Relaxed structures: I4/mcm Cr5B3(101) on F-43m ZnSe(110)

3 cells of Cr5B3(101) on 4 of ZnSe(110), with [13-1] along [1-1-1]; the film is strained by +0.6% and −1.5% in the plane and +0.3% along its normal. The learned potential PET-MAD placed the film on the substrate, for up to three pairs of terminations. DFT then relaxed up to 6 Å on each side of the interface, with the rest of the substrate held and the rest of the film rigid, and the same atoms of each slab alone.

The strained slab of I4/mcm Cr5B3(101) alone (45 B and 75 Cr atoms), relaxed in r2SCAN+rVV10:
120
Lattice="7.9828 5.6447 0 -7.9828 5.6447 0 0 0 25.6" pbc="T T F"
B 1.765 1.438 7.276
B -0.896 7.083 7.276
B 4.426 7.083 7.276
Cr -1.859 2.75 7.456
Cr 3.463 2.75 7.456
Cr 0.802 8.395 7.457
B -2.866 4.571 7.581
B 2.456 4.571 7.581
B -0.205 10.216 7.581
Cr -4.322 3.162 8.128
Cr 1 3.162 8.127
Cr -6.167 4.895 8.085
Cr -0.845 4.894 8.085
Cr 4.477 4.895 8.085
Cr -1.661 8.806 8.128
Cr 0.151 0.914 8.407
Cr -2.51 6.559 8.407
Cr 2.811 6.559 8.407
B -4.12 5.223 8.546
B 1.202 5.223 8.546
B 6.524 5.223 8.546
Cr -5.173 7.01 9.07
Cr 0.149 7.01 9.07
Cr 5.471 7.01 9.07
B -0.768 2.714 9.354
B -3.429 8.359 9.354
B 1.893 8.359 9.354
Cr -2.549 4.053 9.676
Cr 2.773 4.053 9.676
Cr 0.112 9.697 9.676
B -6.727 5.833 9.986
B -1.405 5.833 9.986
B 3.917 5.832 9.986
Cr -5.198 4.453 10.391
Cr 0.124 4.453 10.391
Cr 5.446 4.453 10.391
Cr -3.457 6.125 10.549
Cr 1.865 6.125 10.549
Cr 7.187 6.125 10.549
Cr 0.953 2.232 10.671
Cr -1.708 7.877 10.671
Cr 3.614 7.877 10.671
B -5.489 6.463 11.117
B -0.167 6.463 11.117
B 5.154 6.463 11.117
Cr -1.701 2.646 11.412
Cr 3.621 2.646 11.412
Cr 0.96 8.291 11.412
B -3.46 3.981 11.73
B 1.862 3.981 11.73
B -0.799 9.626 11.73
Cr -7.025 5.328 12.046
Cr -1.703 5.328 12.046
Cr 3.619 5.328 12.046
B -0.165 1.501 12.362
B -2.826 7.146 12.362
B 2.496 7.146 12.362
Cr -4.364 5.736 12.802
Cr 0.958 5.736 12.802
Cr 6.279 5.736 12.802
Cr 1.867 1.81 12.922
Cr -0.794 7.455 12.922
Cr 4.528 7.455 12.922
Cr 0.118 3.528 13.041
Cr -2.543 9.173 13.041
Cr 2.779 9.173 13.041
B -1.422 2.119 13.482
B -4.083 7.764 13.482
B 1.239 7.764 13.482
Cr -2.548 3.928 13.782
Cr 2.774 3.928 13.782
Cr 0.113 9.573 13.782
B -6.114 5.268 14.099
B -0.793 5.268 14.099
B 4.529 5.268 14.099
Cr 0.115 0.971 14.422
Cr -2.546 6.616 14.422
Cr 2.776 6.616 14.422
B 1.228 2.792 14.737
B -1.433 8.437 14.737
B 3.889 8.437 14.737
Cr -5.214 7.018 15.146
Cr 0.108 7.018 15.146
Cr 5.43 7.018 15.146
Cr -0.796 3.102 15.321
Cr -3.457 8.747 15.321
Cr 1.865 8.747 15.321
Cr -4.392 4.795 15.43
Cr 0.93 4.795 15.43
Cr 6.252 4.795 15.43
B -2.845 3.403 15.845
B 2.476 3.403 15.845
B -0.185 9.048 15.845
Cr -7.018 5.205 16.116
Cr -1.697 5.205 16.116
Cr 3.625 5.205 16.116
B -0.819 0.917 16.428
B -3.48 6.561 16.428
B 1.842 6.561 16.428
Cr 0.967 2.196 16.796
Cr -1.694 7.841 16.796
Cr 3.628 7.84 16.796
B -5.451 4.029 17.316
B -0.129 4.029 17.316
B 5.193 4.029 17.316
Cr -1.732 2.673 17.431
Cr 3.59 2.673 17.431
Cr 0.929 8.318 17.431
Cr -3.41 4.549 17.61
Cr 1.912 4.549 17.61
Cr -5.304 6.139 17.606
Cr 0.017 6.139 17.606
Cr 5.339 6.139 17.606
Cr -0.749 10.194 17.61
B -1.421 4.692 18.225
B 3.901 4.692 18.225
B 1.24 10.337 18.225
Cr 0.154 0.846 18.315
Cr -2.507 6.491 18.315
Cr 2.814 6.491 18.315
